Relaxed surfaces of IrTi11O24 (C2)

Miller indices refer to the conventional cell with roughly a = 12.1 Å, b = 9.6 Å, c = 7.6 Å, beta = 108.4°. A slab's termination, or an adsorbate's site, needn't be the most stable one. Unless it was free, the lattice is the bulk crystal's, which may come from another functional.

A (100) slab with H2O added as an adsorbate (2 H, 4 Ir, 97 O and 44 Ti atoms), relaxed in r2SCAN+U with the first 48 atoms held:
147
Lattice="9.5694 0 0 0 15.1683 0 0 0 24.4037" pbc="T T F"
O 7.535 0.005 6.048
O 5.244 1.897 6.041
O 9.153 1.896 5.972
O 9.199 5.682 6.013
O 7.557 7.586 6.033
O 9.187 9.48 6.02
O 7.558 11.375 6.035
O 9.199 13.28 6.012
O 7.536 3.787 6.05
O 5.307 9.482 6.147
O 1.822 -0.001 6.166
O 1.823 3.794 6.163
O 5.382 5.669 6.19
O 1.841 7.578 6.189
O 1.843 11.383 6.186
O 5.382 13.285 6.19
Ti 0.01 0.017 6.339
Ti 0.008 3.775 6.334
Ti 0.02 11.369 6.346
Ti 7.089 1.896 6.361
Ti 7.176 5.692 6.369
Ti 0.022 7.592 6.351
Ti 7.115 9.48 6.366
Ti 7.176 13.271 6.369
Ti 2.39 0.007 7.919
O 2.839 1.898 7.941
Ir 4.863 1.897 7.947
Ti 2.385 3.785 7.914
Ti 2.402 7.507 7.939
Ti 2.397 11.453 7.934
O 2.816 5.655 8.007
Ti 4.866 5.682 7.967
O 4.384 7.511 8.038
O 2.856 9.482 8.028
Ir 4.781 9.48 8.029
O 4.383 11.45 8.046
O 2.815 13.303 8.007
Ti 4.866 13.276 7.967
O 0.315 0.037 8.113
O 0.314 3.756 8.107
O 4.432 3.814 8.076
O 0.304 7.578 8.121
O 0.304 11.384 8.115
O 4.431 15.146 8.068
O 6.915 1.893 8.154
O 6.889 5.701 8.154
O 6.875 9.476 8.157
O 6.888 13.267 8.154
O 1.961 0.028 9.938
O 1.979 3.774 9.937
O 1.956 7.57 9.939
O 1.943 11.387 9.936
O 5.178 1.894 10.012
O 5.233 5.687 10.001
O 9.156 5.689 10.024
O 5.182 9.462 10.003
O 9.138 9.467 10.032
O 5.239 13.285 9.996
O 9.159 13.281 10.035
O 7.567 0.005 10.123
Ti 9.563 0.01 10.094
O 9.14 1.892 10.069
Ti 0.001 3.786 10.099
O 7.562 3.791 10.101
O 7.568 7.572 10.13
Ti 9.541 7.562 10.063
O 7.564 11.376 10.107
Ti 9.519 11.385 10.086
Ti 7.167 1.902 10.191
Ti 7.169 5.664 10.168
Ti 7.189 9.47 10.166
Ti 7.176 13.29 10.162
Ti 2.388 11.388 11.737
Ti 2.378 0.006 11.777
Ti 4.717 1.921 11.826
Ti 2.296 3.792 11.788
Ti 4.748 5.648 11.815
Ti 2.407 7.571 11.763
O 2.775 9.478 11.815
Ti 4.738 9.484 11.825
O 4.344 11.383 11.819
O 2.77 13.279 11.828
Ti 4.761 13.288 11.81
O 2.755 1.907 11.858
O 0.456 3.828 11.867
O 4.35 3.796 11.884
O 2.762 5.682 11.856
O 0.421 7.569 11.912
O 4.357 7.575 11.89
O 0.384 11.35 11.904
O 0.443 15.148 11.916
O 4.36 15.167 11.88
O 6.701 1.929 11.995
O 6.72 5.645 12.004
O 6.727 9.482 11.975
O 6.74 13.271 11.987
O 9.07 1.929 13.662
O 2.078 0.07 13.785
O 5.058 1.905 13.809
O 5.048 5.636 13.797
O 9.07 5.668 13.77
Ti 9.536 7.52 13.795
O 2.05 7.598 13.756
O 5.078 9.566 13.785
O 2.115 11.38 13.768
O 5.084 13.199 13.777
O 9.202 13.299 13.824
Ti 0.021 0.04 13.929
O 7.572 7.593 13.885
O 9.208 9.42 13.888
O 7.588 15.154 13.923
Ti 7.109 1.872 13.992
O 1.989 3.768 13.979
Ti 7.104 5.688 13.998
Ti 7.159 9.485 13.985
Ir 0.056 11.374 13.952
O 7.608 11.363 13.953
Ti 7.165 13.278 13.982
O 7.494 3.781 14.204
Ir 9.51 3.721 14.417
Ti 2.422 7.609 15.512
Ti 4.767 13.24 15.545
Ti 4.762 1.862 15.585
Ti 4.726 5.642 15.561
Ti 4.767 9.528 15.554
Ti 2.242 11.392 15.563
Ti 2.336 15.166 15.573
Ti 2.224 3.732 15.746
O 0.499 7.41 15.734
O 6.57 9.468 15.738
O 6.577 13.252 15.73
O 0.512 15.141 15.686
O 6.561 1.803 15.776
O 6.535 5.769 15.771
O 4.365 7.627 15.792
O 4.39 15.096 15.817
O 0.606 2.68 15.853
O 4.288 3.772 15.9
O 2.668 9.473 15.883
O 0.395 11.35 15.867
O 4.306 11.364 15.948
O 2.686 13.26 15.884
O 2.779 5.754 15.969
H 0.324 6.432 16.034
O 2.847 1.8 16.112
O 0.362 4.987 16.158
H 9.347 4.555 16.791

A (100) slab with H2O added as an adsorbate (2 H, 4 Ir, 97 O and 44 Ti atoms), relaxed in r2SCAN+U with the first 48 atoms held:
147
Lattice="9.5694 0 0 0 15.1683 0 0 0 24.4037" pbc="T T F"
O 7.535 0.005 6.048
O 5.244 1.897 6.041
O 9.153 1.896 5.972
O 9.199 5.682 6.013
O 7.557 7.586 6.033
O 9.187 9.48 6.02
O 7.558 11.375 6.035
O 9.199 13.28 6.012
O 7.536 3.787 6.05
O 5.307 9.482 6.147
O 1.822 -0.001 6.166
O 1.823 3.794 6.163
O 5.382 5.669 6.19
O 1.841 7.578 6.189
O 1.843 11.383 6.186
O 5.382 13.285 6.19
Ti 0.01 0.017 6.339
Ti 0.008 3.775 6.334
Ti 0.02 11.369 6.346
Ti 7.089 1.896 6.361
Ti 7.176 5.692 6.369
Ti 0.022 7.592 6.351
Ti 7.115 9.48 6.366
Ti 7.176 13.271 6.369
Ti 2.39 0.007 7.919
O 2.839 1.898 7.941
Ir 4.863 1.897 7.947
Ti 2.385 3.785 7.914
Ti 2.402 7.507 7.939
Ti 2.397 11.453 7.934
O 2.816 5.655 8.007
Ti 4.866 5.682 7.967
O 4.384 7.511 8.038
O 2.856 9.482 8.028
Ir 4.781 9.48 8.029
O 4.383 11.45 8.046
O 2.815 13.303 8.007
Ti 4.866 13.276 7.967
O 0.315 0.037 8.113
O 0.314 3.756 8.107
O 4.432 3.814 8.076
O 0.304 7.578 8.121
O 0.304 11.384 8.115
O 4.431 15.146 8.068
O 6.915 1.893 8.154
O 6.889 5.701 8.154
O 6.875 9.476 8.157
O 6.888 13.267 8.154
O 1.966 0.018 9.926
O 1.95 3.773 9.931
O 1.969 7.585 9.926
O 1.953 11.373 9.931
O 5.192 1.89 10.015
O 5.247 5.695 10.004
O 9.166 5.691 10.033
O 5.188 9.474 10.02
O 9.146 9.475 10.041
O 5.246 13.276 10.004
O 9.166 13.281 10.032
O 7.575 -0.001 10.114
Ti 9.566 0 10.092
O 9.146 1.891 10.061
O 7.569 3.793 10.099
Ti 9.534 3.791 10.088
O 7.577 7.583 10.122
Ti 9.561 7.583 10.093
O 7.571 11.377 10.106
Ti 9.529 11.377 10.088
Ti 7.18 1.89 10.185
Ti 7.184 5.692 10.162
Ti 7.173 9.474 10.165
Ti 7.184 13.281 10.162
Ti 2.397 3.798 11.73
Ti 2.402 11.381 11.73
O 2.788 1.894 11.818
Ti 4.75 1.895 11.827
O 2.796 5.688 11.791
Ti 4.783 5.688 11.819
Ti 2.404 7.58 11.752
O 2.796 9.478 11.816
O 2.796 13.273 11.791
Ti 4.782 13.274 11.82
Ti 2.399 15.164 11.753
O 0.406 3.802 11.904
O 4.364 3.796 11.862
O 0.463 7.58 11.912
O 4.388 7.578 11.901
Ti 4.766 9.479 11.885
O 0.408 11.387 11.902
O 4.368 11.381 11.879
O 0.46 15.161 11.914
O 4.383 15.163 11.888
O 6.739 1.901 11.991
O 6.758 5.678 11.994
O 6.739 9.485 11.98
O 6.758 13.268 11.993
O 5.101 1.923 13.811
O 9.223 1.87 13.839
O 2.129 3.789 13.761
O 5.104 5.647 13.799
O 9.223 5.709 13.849
O 2.111 7.565 13.751
O 5.11 9.5 13.841
O 9.235 9.454 13.83
O 2.13 11.383 13.755
O 5.105 13.259 13.798
O 9.221 13.295 13.848
O 2.106 15.161 13.76
O 7.627 0 13.921
Ti 0.07 7.58 13.934
O 7.634 7.58 13.908
Ti 0.067 15.162 13.937
Ti 7.176 1.883 14.001
Ir 0.075 3.784 13.965
O 7.62 3.787 13.982
Ti 7.187 5.698 13.993
Ti 7.172 9.467 13.991
Ir 0.078 11.367 13.961
O 7.623 11.373 13.967
Ti 7.188 13.278 13.992
Ti 2.39 7.581 15.526
Ti 2.314 11.375 15.543
Ti 2.377 15.167 15.54
Ti 4.792 1.908 15.578
Ti 2.297 3.789 15.553
Ti 4.792 5.66 15.564
Ti 4.794 13.273 15.564
O 0.579 0.002 15.714
O 6.606 5.713 15.748
O 0.592 7.592 15.71
Ti 4.808 9.493 15.67
O 6.659 9.458 15.738
O 6.607 13.282 15.749
O 6.608 1.874 15.752
O 2.755 9.486 15.831
O 4.4 0.004 15.907
O 2.743 1.901 15.871
O 0.454 3.816 15.874
O 4.372 3.788 15.942
O 2.748 5.678 15.864
O 4.406 7.567 15.91
O 0.468 11.409 15.869
O 4.38 11.39 15.934
O 2.751 13.27 15.867
O 5.05 9.451 17.911
H 5.574 8.653 18.057
H 5.662 10.176 18.093

A (100) slab with H2O added as an adsorbate (2 H, 4 Ir, 97 O and 44 Ti atoms), relaxed in r2SCAN+U with the first 48 atoms held:
147
Lattice="9.5694 0 0 0 15.1683 0 0 0 24.4037" pbc="T T F"
O 7.535 0.005 6.048
O 5.244 1.897 6.041
O 9.153 1.896 5.972
O 9.199 5.682 6.013
O 7.557 7.586 6.033
O 9.187 9.48 6.02
O 7.558 11.375 6.035
O 9.199 13.28 6.012
O 7.536 3.787 6.05
O 5.307 9.482 6.147
O 1.822 -0.001 6.166
O 1.823 3.794 6.163
O 5.382 5.669 6.19
O 1.841 7.578 6.189
O 1.843 11.383 6.186
O 5.382 13.285 6.19
Ti 0.01 0.017 6.339
Ti 0.008 3.775 6.334
Ti 0.02 11.369 6.346
Ti 7.089 1.896 6.361
Ti 7.176 5.692 6.369
Ti 0.022 7.592 6.351
Ti 7.115 9.48 6.366
Ti 7.176 13.271 6.369
Ti 2.39 0.007 7.919
O 2.839 1.898 7.941
Ir 4.863 1.897 7.947
Ti 2.385 3.785 7.914
Ti 2.402 7.507 7.939
Ti 2.397 11.453 7.934
O 2.816 5.655 8.007
Ti 4.866 5.682 7.967
O 4.384 7.511 8.038
O 2.856 9.482 8.028
Ir 4.781 9.48 8.029
O 4.383 11.45 8.046
O 2.815 13.303 8.007
Ti 4.866 13.276 7.967
O 0.315 0.037 8.113
O 0.314 3.756 8.107
O 4.432 3.814 8.076
O 0.304 7.578 8.121
O 0.304 11.384 8.115
O 4.431 15.146 8.068
O 6.915 1.893 8.154
O 6.889 5.701 8.154
O 6.875 9.476 8.157
O 6.888 13.267 8.154
O 1.965 0.017 9.928
O 1.949 3.777 9.933
O 1.969 7.58 9.944
O 1.951 11.376 9.935
O 5.19 1.888 10.013
O 5.244 5.699 10.001
O 9.168 5.692 10.036
O 5.186 9.469 10.005
O 9.15 9.474 10.044
O 5.245 13.279 10.002
O 9.166 13.283 10.034
O 7.574 -0.001 10.115
Ti 9.565 0.002 10.092
O 9.144 1.891 10.061
O 7.569 3.794 10.098
Ti 9.532 3.792 10.089
Ti 0.015 7.576 10.096
O 7.579 7.582 10.119
O 7.572 11.377 10.104
Ti 9.529 11.382 10.09
Ti 7.179 1.892 10.185
Ti 7.184 5.698 10.161
Ti 7.196 9.466 10.164
Ti 7.182 13.281 10.161
Ti 2.393 3.798 11.732
Ti 2.395 11.383 11.736
O 2.784 1.893 11.821
Ti 4.746 1.895 11.825
O 2.787 5.689 11.815
Ti 4.776 5.69 11.814
Ti 2.389 7.577 11.809
O 2.786 9.477 11.822
Ti 4.751 9.477 11.83
O 2.789 13.274 11.802
Ti 4.778 13.273 11.818
Ti 2.394 15.164 11.756
O 0.4 3.802 11.906
O 4.358 3.796 11.851
O 0.454 7.582 11.92
O 4.381 7.578 11.9
O 0.4 11.382 11.906
O 4.359 11.382 11.853
O 0.456 15.163 11.915
O 4.38 15.162 11.887
O 6.736 1.902 11.99
O 6.752 5.679 11.991
O 6.735 9.485 11.975
O 6.752 13.265 11.993
O 5.096 1.923 13.808
O 9.218 1.87 13.843
O 2.121 3.781 13.762
O 5.094 5.641 13.79
O 9.206 5.711 13.846
O 2.086 7.579 13.804
O 5.09 9.526 13.791
O 9.208 9.455 13.839
O 2.122 11.378 13.762
O 5.097 13.245 13.799
O 9.216 13.294 13.846
O 2.101 15.162 13.764
O 7.621 0 13.918
Ti 0.072 7.577 13.942
O 7.607 7.585 13.906
Ti 0.06 15.162 13.939
Ti 7.168 1.884 14
Ir 0.066 3.784 13.966
O 7.612 3.785 13.982
Ti 7.177 5.702 13.988
Ti 7.169 9.463 13.985
Ir 0.067 11.368 13.967
O 7.611 11.371 13.978
Ti 7.178 13.279 13.992
Ti 2.371 15.166 15.543
Ti 4.785 1.908 15.575
Ti 2.296 3.781 15.551
Ti 4.777 5.677 15.552
Ti 2.347 7.582 15.647
Ti 4.775 9.491 15.557
Ti 2.295 11.386 15.552
Ti 4.789 13.26 15.568
O 0.57 0 15.715
O 6.587 5.713 15.743
O 0.517 7.586 15.717
O 6.586 9.453 15.739
O 6.599 13.29 15.746
O 6.599 1.873 15.752
O 4.385 7.586 15.84
O 4.39 0 15.897
O 2.733 1.898 15.883
O 0.449 3.84 15.875
O 4.36 3.788 15.922
O 2.731 5.669 15.889
O 2.725 9.501 15.893
O 0.446 11.392 15.877
O 4.362 11.379 15.921
O 2.738 13.269 15.88
O 2.115 7.576 17.898
H 1.541 6.815 18.055
H 1.55 8.343 18.064

A (100) slab with H2O added as an adsorbate (2 H, 4 Ir, 97 O and 44 Ti atoms), relaxed in r2SCAN+U with the first 48 atoms held:
147
Lattice="9.5694 0 0 0 15.1683 0 0 0 24.4037" pbc="T T F"
O 7.535 0.005 6.048
O 5.244 1.897 6.041
O 9.153 1.896 5.972
O 9.199 5.682 6.013
O 7.557 7.586 6.033
O 9.187 9.48 6.02
O 7.558 11.375 6.035
O 9.199 13.28 6.012
O 7.536 3.787 6.05
O 5.307 9.482 6.147
O 1.822 -0.001 6.166
O 1.823 3.794 6.163
O 5.382 5.669 6.19
O 1.841 7.578 6.189
O 1.843 11.383 6.186
O 5.382 13.285 6.19
Ti 0.01 0.017 6.339
Ti 0.008 3.775 6.334
Ti 0.02 11.369 6.346
Ti 7.089 1.896 6.361
Ti 7.176 5.692 6.369
Ti 0.022 7.592 6.351
Ti 7.115 9.48 6.366
Ti 7.176 13.271 6.369
Ti 2.39 0.007 7.919
O 2.839 1.898 7.941
Ir 4.863 1.897 7.947
Ti 2.385 3.785 7.914
Ti 2.402 7.507 7.939
Ti 2.397 11.453 7.934
O 2.816 5.655 8.007
Ti 4.866 5.682 7.967
O 4.384 7.511 8.038
O 2.856 9.482 8.028
Ir 4.781 9.48 8.029
O 4.383 11.45 8.046
O 2.815 13.303 8.007
Ti 4.866 13.276 7.967
O 0.315 0.037 8.113
O 0.314 3.756 8.107
O 4.432 3.814 8.076
O 0.304 7.578 8.121
O 0.304 11.384 8.115
O 4.431 15.146 8.068
O 6.915 1.893 8.154
O 6.889 5.701 8.154
O 6.875 9.476 8.157
O 6.888 13.267 8.154
O 1.966 0.017 9.928
O 1.949 3.775 9.933
O 1.967 7.581 9.929
O 5.19 1.893 10.012
O 5.245 5.692 10.001
O 9.167 5.691 10.036
O 5.185 9.485 10.004
O 9.151 9.476 10.039
O 1.953 11.381 9.959
O 5.244 13.269 9.999
O 9.17 13.282 10.034
O 7.575 -0.001 10.112
Ti 9.565 0.002 10.095
O 9.145 1.891 10.062
O 7.57 3.793 10.094
Ti 9.534 3.791 10.089
O 7.579 7.583 10.119
Ti 9.562 7.578 10.097
O 7.579 11.379 10.107
Ti 9.561 11.385 10.083
Ti 7.179 1.89 10.183
Ti 7.182 5.692 10.16
Ti 7.199 9.482 10.159
Ti 7.186 13.276 10.157
Ti 2.391 3.798 11.735
Ti 2.394 0 11.755
O 2.783 1.896 11.825
Ti 4.748 1.898 11.825
O 2.788 5.688 11.806
Ti 4.781 5.685 11.819
Ti 2.397 7.574 11.758
O 2.789 9.478 11.817
Ti 4.749 9.474 11.829
Ti 2.4 11.383 11.803
O 2.788 13.275 11.813
Ti 4.774 13.279 11.813
O 4.378 -0.001 11.87
O 0.403 3.801 11.907
O 4.359 3.798 11.855
O 0.458 7.585 11.918
O 4.381 7.573 11.872
O 0.396 11.377 11.913
O 4.361 11.383 11.892
O 0.456 15.162 11.917
O 6.733 1.911 11.986
O 6.751 5.67 11.989
O 6.735 9.478 11.97
O 6.75 13.278 11.986
O 2.1 0.001 13.763
O 5.097 1.932 13.81
O 9.216 1.874 13.846
O 2.131 3.793 13.769
O 5.099 5.65 13.801
O 2.103 7.583 13.762
O 5.082 9.454 13.786
O 2.07 11.37 13.8
O 5.087 13.301 13.788
Ti 0.077 0.002 13.949
O 7.599 0.034 13.914
O 9.214 5.712 13.851
O 7.598 7.554 13.908
O 9.16 9.408 13.873
O 7.621 11.376 13.878
Ir 9.554 11.376 13.887
O 9.162 13.346 13.876
Ti 7.166 1.903 14
Ir 0.077 3.788 13.972
O 7.624 3.788 13.974
Ti 7.178 5.681 13.991
Ti 0.077 7.581 13.95
Ti 7.177 9.407 13.967
Ti 7.178 13.347 13.974
Ti 2.389 0.009 15.544
Ti 2.395 7.572 15.543
Ti 4.793 1.915 15.582
Ti 2.302 3.793 15.561
Ti 4.8 5.668 15.574
Ti 4.794 9.487 15.554
Ti 2.312 11.381 15.646
Ti 4.793 13.266 15.552
O 0.594 0.012 15.732
O 6.61 5.687 15.749
O 0.599 7.577 15.732
O 6.614 9.478 15.72
O 6.613 13.274 15.727
O 6.606 1.896 15.755
O 0.467 11.382 15.757
O 4.396 11.375 15.849
O 4.41 0.013 15.904
O 2.744 1.907 15.88
O 0.456 3.819 15.879
O 4.368 3.792 15.947
O 2.752 5.681 15.88
O 4.417 7.572 15.898
O 2.77 9.462 15.914
O 2.765 13.286 15.883
O 2.036 11.344 17.878
H 1.728 10.445 18.049
H 1.255 11.9 18.004

A (100) slab (4 Ir, 96 O and 44 Ti atoms), relaxed in r2SCAN+U with the first 48 atoms held:
144
Lattice="9.5694 0 0 0 15.1683 0 0 0 24.4037" pbc="T T F"
O 7.535 0.005 6.048
O 5.244 1.897 6.041
O 9.153 1.896 5.972
O 9.199 5.682 6.013
O 7.557 7.586 6.033
O 9.187 9.48 6.02
O 7.558 11.375 6.035
O 9.199 13.28 6.012
O 7.536 3.787 6.05
O 5.307 9.482 6.147
O 1.822 -0.001 6.166
O 1.823 3.794 6.163
O 5.382 5.669 6.19
O 1.841 7.578 6.189
O 1.843 11.383 6.186
O 5.382 13.285 6.19
Ti 0.01 0.017 6.339
Ti 0.008 3.775 6.334
Ti 0.02 11.369 6.346
Ti 7.089 1.896 6.361
Ti 7.176 5.692 6.369
Ti 0.022 7.592 6.351
Ti 7.115 9.48 6.366
Ti 7.176 13.271 6.369
Ti 2.39 0.007 7.919
O 2.839 1.898 7.941
Ir 4.863 1.897 7.947
Ti 2.385 3.785 7.914
Ti 2.402 7.507 7.939
Ti 2.397 11.453 7.934
O 2.816 5.655 8.007
Ti 4.866 5.682 7.967
O 4.384 7.511 8.038
O 2.856 9.482 8.028
Ir 4.781 9.48 8.029
O 4.383 11.45 8.046
O 2.815 13.303 8.007
Ti 4.866 13.276 7.967
O 0.315 0.037 8.113
O 0.314 3.756 8.107
O 4.432 3.814 8.076
O 0.304 7.578 8.121
O 0.304 11.384 8.115
O 4.431 15.146 8.068
O 6.915 1.893 8.154
O 6.889 5.701 8.154
O 6.875 9.476 8.157
O 6.888 13.267 8.154
O 1.967 0.02 9.928
O 1.95 3.775 9.934
O 1.969 7.58 9.93
O 1.952 11.379 9.943
O 5.189 1.891 10.014
O 5.245 5.694 10.002
O 9.167 5.69 10.037
O 5.187 9.479 10.006
O 9.15 9.475 10.039
O 5.245 13.274 10.002
O 9.169 13.282 10.033
O 7.575 0 10.114
Ti 9.568 0.004 10.096
O 9.145 1.891 10.062
O 7.57 3.793 10.094
Ti 9.536 3.79 10.09
O 7.579 7.582 10.121
Ti 9.565 7.576 10.097
O 7.578 11.379 10.108
Ti 9.541 11.384 10.081
Ti 7.177 1.892 10.184
Ti 7.181 5.689 10.162
Ti 7.195 9.474 10.161
Ti 7.183 13.283 10.158
Ti 2.391 3.797 11.737
Ti 2.395 0 11.758
O 2.784 1.895 11.828
Ti 4.751 1.899 11.829
O 2.789 5.689 11.806
Ti 4.783 5.685 11.822
Ti 2.397 7.573 11.761
O 2.792 9.478 11.808
Ti 4.754 9.472 11.837
Ti 2.409 11.384 11.755
O 2.793 13.275 11.799
Ti 4.779 13.281 11.82
O 4.382 -0.001 11.881
O 0.405 3.799 11.907
O 4.36 3.798 11.858
O 0.461 7.584 11.917
O 4.384 7.574 11.882
O 0.402 11.378 11.91
O 4.364 11.382 11.877
O 0.46 15.163 11.917
O 6.734 1.914 11.987
O 6.751 5.667 11.99
O 6.737 9.479 11.972
O 6.753 13.276 11.989
O 5.099 1.932 13.813
O 9.218 1.874 13.845
O 2.131 3.795 13.769
O 5.099 5.652 13.805
O 9.215 5.711 13.85
O 2.104 7.591 13.766
O 5.085 9.472 13.795
O 2.09 11.379 13.762
O 5.089 13.282 13.796
O 2.104 15.155 13.767
O 7.6 0.034 13.912
O 7.598 7.553 13.906
O 9.166 9.407 13.872
O 7.64 11.375 13.886
Ir 9.565 11.376 13.89
O 9.169 13.345 13.881
Ti 0.082 0.005 13.953
Ti 7.167 1.903 14.005
Ir 0.078 3.789 13.975
O 7.625 3.789 13.979
Ti 7.176 5.68 13.998
Ti 0.081 7.579 13.952
Ti 7.184 9.403 13.972
Ti 7.186 13.35 13.979
Ti 4.792 1.914 15.585
Ti 2.303 3.794 15.561
Ti 4.796 5.672 15.578
Ti 2.391 7.586 15.552
Ti 4.805 9.488 15.569
Ti 2.329 11.377 15.554
Ti 4.806 13.265 15.566
Ti 2.39 15.165 15.552
O 0.596 0.018 15.731
O 0.597 7.572 15.73
O 6.626 9.475 15.722
O 6.625 13.278 15.729
O 6.607 1.894 15.757
O 6.607 5.69 15.751
O 0.522 11.374 15.771
O 4.413 0.007 15.907
O 2.748 1.902 15.871
O 0.457 3.808 15.88
O 4.367 3.793 15.945
O 2.752 5.686 15.873
O 4.416 7.58 15.903
O 2.773 9.483 15.886
O 4.403 11.376 15.894
O 2.772 13.269 15.888
